Relaxed crystal structures

TiCd (P4/nmm), relaxed in PBE:
{"group": "P4/nmm", "origin": 2, "cell": {"a": 2.909, "c": 9.069}, "sites": [["Ti", "2c", 0.25, 0.25, 0.108], ["Cd", "2c", 0.25, 0.25, 0.6351]]}

ZrTe (P4/nmm), relaxed in PBE:
{"group": "P4/nmm", "origin": 2, "cell": {"a": 3.795, "c": 7.193}, "sites": [["Zr", "2c", 0.25, 0.25, 0.1258], ["Te", "2c", 0.25, 0.25, 0.7018]]}

TiCu (P4/nmm), relaxed in PBE:
{"group": "P4/nmm", "origin": 2, "cell": {"a": 3.123, "c": 5.922}, "sites": [["Ti", "2c", 0.25, 0.25, 0.1444], ["Cu", "2c", 0.25, 0.25, 0.6107]]}

VCr (P4/nmm), relaxed in PBE:
{"group": "P4/nmm", "origin": 2, "cell": {"a": 2.904, "c": 5.878}, "sites": [["V", "2c", 0.25, 0.25, 0.1313], ["Cr", "2c", 0.25, 0.25, 0.6185]]}

TaW (P4/nmm), relaxed in PBE:
{"group": "P4/nmm", "origin": 2, "cell": {"a": 3.224, "c": 6.567}, "sites": [["Ta", "2c", 0.25, 0.25, 0.1313], ["W", "2c", 0.25, 0.25, 0.6181]]}

VW (P4/nmm), relaxed in PBE:
{"group": "P4/nmm", "origin": 2, "cell": {"a": 3.096, "c": 6.158}, "sites": [["V", "2c", 0.25, 0.25, 0.1205], ["W", "2c", 0.25, 0.25, 0.631]]}

WSi (P4/nmm), relaxed in PBE:
{"group": "P4/nmm", "origin": 2, "cell": {"a": 3.183, "c": 5.625}, "sites": [["Si", "2c", 0.25, 0.25, 0.1251], ["W", "2c", 0.25, 0.25, 0.6506]]}

WAs (P4/nmm), relaxed in PBE:
{"group": "P4/nmm", "origin": 2, "cell": {"a": 3.276, "c": 5.952}, "sites": [["As", "2c", 0.25, 0.25, 0.1519], ["W", "2c", 0.25, 0.25, 0.657]]}

VMn (P4/nmm), relaxed in PBE:
{"group": "P4/nmm", "origin": 2, "cell": {"a": 2.873, "c": 5.781}, "sites": [["V", "2c", 0.25, 0.25, 0.1353], ["Mn", "2c", 0.25, 0.25, 0.6272]]}

VMo (P4/nmm), relaxed in PBE:
{"group": "P4/nmm", "origin": 2, "cell": {"a": 3.077, "c": 6.143}, "sites": [["V", "2c", 0.25, 0.25, 0.1213], ["Mo", "2c", 0.25, 0.25, 0.6294]]}
